Relaxed surfaces of Ru3Sr7O13 (Pbam)

Miller indices refer to the conventional cell with roughly a = 5.4 Å, b = 5.4 Å, c = 21.9 Å. A slab's termination, or an adsorbate's site, needn't be the most stable one. Unless it was free, the lattice is the bulk crystal's, which may come from another functional.

A (001) slab (26 O, 6 Ru and 14 Sr atoms, net moment 12 μB), relaxed in r2SCAN with the first 18 atoms held:
46
Lattice="5.4398 0 0 0 5.4404 0 0 0 34.9972" pbc="T T F"
O 2.72 0 14.161
O 0 2.72 14.161
Sr 0 0 14.313
Sr 2.72 2.72 14.313
Ru 2.72 0 16.233
O 4.289 1.151 16.238
O 1.569 1.569 16.238
Ru 0 2.72 16.233
O 3.87 3.871 16.238
O 1.151 4.289 16.238
Sr 0 0 18.175
Sr 2.72 2.72 18.175
O 2.72 0 18.301
O 0 2.72 18.301
O 0 0 20.729
Sr 2.72 0 20.729
Sr 0 2.72 20.729
O 2.72 2.72 20.729
O 0 0 7.699
O 2.72 2.72 7.699
Sr 2.72 0 7.85
Sr 0 2.72 7.85
Ru 0 0 9.748
O 1.604 1.116 9.744
O 4.324 1.604 9.744
Ru 2.72 2.72 9.748
O 1.116 3.836 9.744
O 3.836 4.324 9.744
Sr 2.72 0 11.7
Sr 0 2.72 11.7
O 0 0 11.834
O 2.72 2.72 11.834
O 2.72 0 23.166
O 0 2.72 23.166
Sr 0 0 23.278
Sr 2.72 2.72 23.278
Ru 2.72 0 25.249
O 4.327 1.113 25.247
O 1.607 1.608 25.247
Ru 0 2.72 25.249
O 3.832 3.833 25.247
O 1.112 4.328 25.247
Sr 0 0 27.145
Sr 2.72 2.72 27.145
O 2.72 0 27.298
O 0 2.72 27.298

A (001) slab (26 O, 6 Ru and 14 Sr atoms, net moment 12 μB), relaxed in r2SCAN with the first 24 atoms held:
46
Lattice="5.4398 0 0 0 5.4404 0 0 0 34.8857" pbc="T T F"
Ru 2.72 0 12.197
O 4.289 1.151 12.191
O 1.569 1.569 12.191
Ru 0 2.72 12.197
O 3.87 3.871 12.191
O 1.151 4.289 12.191
Sr 0 0 14.116
Sr 2.72 2.72 14.116
O 2.72 0 14.268
O 0 2.72 14.268
O 0 0 16.585
O 2.72 2.72 16.585
Sr 2.72 0 16.735
Sr 0 2.72 16.735
Ru 0 0 18.657
O 1.564 1.156 18.657
O 4.284 1.564 18.657
Ru 2.72 2.72 18.657
O 1.155 3.876 18.657
O 3.875 4.284 18.657
Sr 2.72 0 20.579
Sr 0 2.72 20.579
O 0 0 20.729
O 2.72 2.72 20.729
Sr 2.72 0 7.734
Sr 0 2.72 7.734
O 0 0 7.8
O 2.72 2.72 7.8
O 2.72 0 10.115
O 0 2.72 10.115
Sr 0 0 10.258
Sr 2.72 2.72 10.258
O 2.72 0 23.057
O 0 2.72 23.057
Sr 0 0 23.192
Sr 2.72 2.72 23.192
Ru 2.72 0 25.143
O 4.324 1.117 25.147
O 1.604 1.604 25.147
Ru 0 2.72 25.143
O 3.836 3.837 25.147
O 1.116 4.324 25.147
Sr 0 0 27.041
Sr 2.72 2.72 27.041
O 2.72 0 27.193
O 0 2.72 27.193
